Relaxed surfaces of ZrSn3O8 (P-421m)

Miller indices refer to the conventional cell with roughly a = 4.8 Å, c = 12.9 Å. A slab's termination, or an adsorbate's site, needn't be the most stable one. Unless it was free, the lattice is the bulk crystal's, which may come from another functional.

A (205) slab (96 O, 36 Sn and 12 Zr atoms), relaxed in r2SCAN:
144
Lattice="4.7859 0 0 0 35.1679 0 0 0 27.8213" pbc="T T F"
O 1.308 1.302 7.438
O 0.98 33.589 8.116
O 2.953 4.593 8.177
Sn 2.278 2.754 8.258
O 1.078 20.152 8.595
Sn 0.169 0.088 8.685
O 1.359 30.725 8.81
O 3.885 1.868 9.049
O 1.425 17.256 9.162
Zr 2.208 32.405 9.247
Sn 0.102 21.596 9.427
O 4.096 23.363 9.407
O 1.06 27.873 9.616
O 3.355 34.355 9.584
O 1.312 3.518 9.825
O 0.885 14.464 9.767
Sn 2.19 18.924 9.821
Zr 0.193 29.551 9.994
Sn 2.481 5.243 10.077
O 3.305 20.65 10.216
O 3.201 7.039 10.253
O 1.424 11.61 10.322
Sn 0.141 16.191 10.303
O 1.547 25.033 10.288
O 3.825 31.527 10.278
O 1.039 0.741 10.385
O 3.875 18.007 10.642
Zr 2.186 13.334 10.815
Sn 2.266 26.769 10.763
Sn 4.774 2.439 10.893
O 3.313 28.634 10.957
O 1.433 33.066 10.998
O 0.985 22.247 11.085
O 3.796 4.199 11.196
O 0.949 8.761 11.185
O 3.305 15.267 11.164
Sn 0.021 24.13 11.204
Zr 0.16 10.476 11.41
Sn 2.448 34.829 11.408
O 1.431 19.534 11.579
O 1.397 5.799 11.749
O 3.904 25.94 11.671
O 0.937 30.237 11.726
O 3.836 12.419 11.823
O 3.33 1.461 11.871
Sn 2.406 7.669 12.009
Sn 2.473 21.312 12.038
O 0.94 16.746 12.082
Sn 4.743 32.031 12.053
O 3.29 9.539 12.401
O 3.358 23.123 12.405
O 3.889 33.873 12.434
Sn 4.741 18.5 12.523
O 1.502 27.407 12.535
O 0.909 3.024 12.606
O 1.458 13.903 12.616
Zr 2.5 29.19 12.837
Sn 4.763 4.879 12.901
Sn 2.454 15.694 12.994
O 3.898 20.294 13.03
O 0.907 24.584 13.11
O 1.481 0.241 13.16
O 3.842 6.685 13.219
O 0.887 11.068 13.222
O 3.318 31.096 13.163
O 3.288 17.507 13.503
Sn 2.405 2.054 13.623
Sn 4.728 12.868 13.627
Zr 0.048 26.392 13.615
O 1.523 21.756 13.813
O 0.93 32.606 13.805
O 1.548 8.176 13.893
O 3.941 28.294 13.928
O 3.323 3.864 14.016
O 3.916 14.714 14.009
Zr 2.44 10.078 14.206
Sn 2.335 23.602 14.195
Sn 0.012 34.415 14.199
O 0.895 18.962 14.319
O 3.28 25.401 14.599
O 1.449 29.785 14.603
O 3.874 1.061 14.661
O 0.925 5.374 14.658
O 3.299 11.886 14.711
O 1.505 16.176 14.792
Sn 0.061 20.775 14.827
Sn 2.37 31.59 14.92
Zr 0.107 7.279 14.984
O 3.851 22.567 15.206
O 3.302 33.446 15.215
O 3.895 9.062 15.286
Sn 2.348 17.97 15.299
O 1.496 2.597 15.387
O 0.965 13.347 15.416
O 0.897 26.931 15.421
O 3.333 19.724 15.739
Sn 2.35 4.439 15.769
Sn 0.08 15.157 15.783
Sn 0.013 28.801 15.812
O 1.443 24.051 15.998
O 0.937 35.008 15.951
O 3.33 6.233 16.095
O 3.79 30.67 16.072
O 1.511 10.53 16.151
O 3.824 16.936 16.242
Sn 0.055 1.64 16.414
Zr 2.553 25.994 16.412
Sn 2.414 12.34 16.617
O 3.342 27.709 16.636
O 1.403 32.271 16.625
O 3.378 14.223 16.736
O 0.912 21.203 16.657
O 3.826 3.403 16.823
O 0.92 7.836 16.865
Sn 2.381 34.031 16.928
Zr 4.579 23.136 17.006
Sn 4.659 9.701 17.059
O 1.482 18.463 17.179
O 3.432 0.56 17.436
O 1.432 4.943 17.544
O 3.94 11.437 17.533
Sn 2.534 20.279 17.519
O 3.817 24.86 17.5
O 0.912 15.82 17.605
O 0.808 29.431 17.568
Sn 0.088 31.226 17.744
Zr 2.586 6.919 17.827
Sn 4.583 17.546 18
O 3.705 32.951 17.996
O 3.278 22.006 18.055
O 0.962 2.114 18.237
O 3.453 8.596 18.205
O 1.703 13.107 18.415
Sn 2.495 14.874 18.394
Zr 4.601 4.065 18.574
O 3.818 19.214 18.659
O 1.492 34.602 18.773
O 3.752 5.744 19.011
Sn 2.562 1.214 19.136
O 3.471 16.318 19.226
O 0.56 31.877 19.644
Sn 4.671 33.716 19.564
O 3.373 2.881 19.706
O 3.701 0 20.384

A (212) slab (96 O, 36 Sn and 12 Zr atoms), relaxed in r2SCAN with the first 58 atoms held:
144
Lattice="10.7015 0 0 2.1403 13.5782 0 0 0 27.5571" pbc="T T F"
O 1.49 5.981 11.562
O 9.813 7.687 11.633
O 7.908 12.713 11.588
O 3.398 0.839 11.655
Sn 8.561 6.045 11.739
Sn 4.281 12.77 11.76
O 7.326 4.384 11.857
O 4.931 6.099 11.919
O 3.033 11.125 11.869
O 11.354 12.827 11.932
Sn 5.351 1.039 12.274
Sn 11.772 7.893 12.253
O 1.482 2.857 12.624
O 9.796 4.643 12.639
O 7.907 9.688 12.598
O 5.528 11.387 12.658
Zr 8.561 2.937 12.771
Sn 4.281 9.744 12.766
O 7.303 1.25 12.89
O 4.939 2.961 12.938
O 3.029 8.099 12.873
O 11.356 9.8 12.934
Zr 1.07 4.822 13.273
Sn 7.491 11.594 13.279
O 7.91 6.656 13.593
O 3.628 13.388 13.62
O 9.819 1.514 13.686
O 5.532 8.362 13.664
Sn 4.281 6.72 13.77
Sn 10.701 13.445 13.792
O 3.045 5.059 13.888
O 9.454 11.8 13.9
O 11.352 6.774 13.95
O 7.074 13.502 13.964
Sn 1.07 1.714 14.305
Sn 7.491 8.568 14.284
O 3.626 10.363 14.629
O 7.903 3.531 14.656
O 5.516 5.318 14.67
O 11.949 12.062 14.689
Zr 4.281 3.612 14.803
Sn 10.701 10.418 14.797
O 3.022 1.924 14.921
O 9.45 8.774 14.904
O 0.658 3.635 14.969
O 7.075 10.475 14.965
Zr 7.491 5.497 15.304
Sn 3.21 12.269 15.31
O 3.63 7.33 15.625
O 7.908 0.484 15.651
O 5.539 2.189 15.717
O 11.953 9.037 15.696
Sn 4.281 0.541 15.823
Sn 10.701 7.395 15.801
O 9.466 5.733 15.919
O 5.174 12.475 15.931
O 0.653 0.598 15.995
O 7.072 7.449 15.981
O 9.929 4.943 7.446
O 5.665 11.553 7.515
O 7.759 2.966 8.127
O 3.391 9.824 8.172
Sn 9.788 6.56 8.498
O 5.848 8.319 8.521
Sn 5.644 13.218 8.511
O 10.253 1.543 8.624
O 1.14 6.82 8.636
O 2.811 1.396 8.836
Zr 9.625 3.409 8.805
O 9.24 8.358 8.814
O 7.626 13.523 8.76
Sn 2.449 8.401 8.982
Sn 5.295 10.163 8.991
Zr 7.024 1.621 9.232
O 10.037 13.377 9.378
O 3.507 6.796 9.5
O 0.958 3.748 9.612
O 5.855 5.297 9.595
O 12.36 11.928 9.605
O 7.372 10.456 9.693
Sn 2.135 5.345 9.808
Sn 8.584 12.053 9.826
O 9.257 5.317 9.973
O 4.982 12.052 9.991
Sn 9.815 0.225 10.081
Sn 5.481 7.197 10.123
O 3.381 3.933 10.493
O 8.707 2.15 10.614
Zr 2.147 2.217 10.584
O 5.721 2.185 10.576
O 1.457 8.994 10.567
O 9.84 10.655 10.557
Sn 8.567 9.045 10.658
O 4.771 9.094 10.814
O 7.346 7.44 10.891
O 0.896 0.609 10.955
Zr 5.377 4.252 11.169
Sn 11.801 10.966 11.248
Sn 7.497 2.361 16.299
Sn 3.222 9.19 16.262
O 10.012 11.028 16.627
O 3.57 4.2 16.677
O 1.215 6.042 16.747
O 7.646 12.747 16.695
Sn 6.361 11.139 16.944
O 2.84 11.135 16.989
O 9.402 2.588 17.055
O 7.153 4.316 17.052
Zr 10.645 4.408 17.06
O 5.133 9.429 17.054
Sn 9.594 12.914 17.356
Zr 3.191 6.084 17.481
O 3.696 1.279 17.626
O 10.084 8.086 17.649
Sn 10.712 1.192 17.77
Sn 6.425 8.009 17.782
O 7.55 9.694 17.809
O 1.119 2.847 17.895
O 7.062 1.3 18.016
O 2.829 8.161 18.04
O 11.595 13.212 18.105
O 5.228 6.405 18.152
Sn 3.092 3.144 18.483
Sn 9.478 10.07 18.458
O 9.744 5.153 18.659
O 5.637 11.861 18.712
Sn 2.253 11.775 18.789
Zr 6.745 4.93 18.875
O 11.488 10.333 18.901
O 5.064 3.562 18.968
O 2.598 5.021 18.99
O 7.588 6.815 19.009
O 9.13 11.936 18.994
O 3.305 13.498 18.961
Sn 3.374 0.138 19.28
Zr 9.801 7.096 19.366
Sn 6.104 1.979 19.644
Sn 1.946 8.9 19.66
O 2.841 1.898 20.034
O 9.199 8.862 20
O 7.342 3.453 20.103
O 3.066 10.467 20.11
O 5.193 0.409 20.236
O 11.647 7.384 20.247
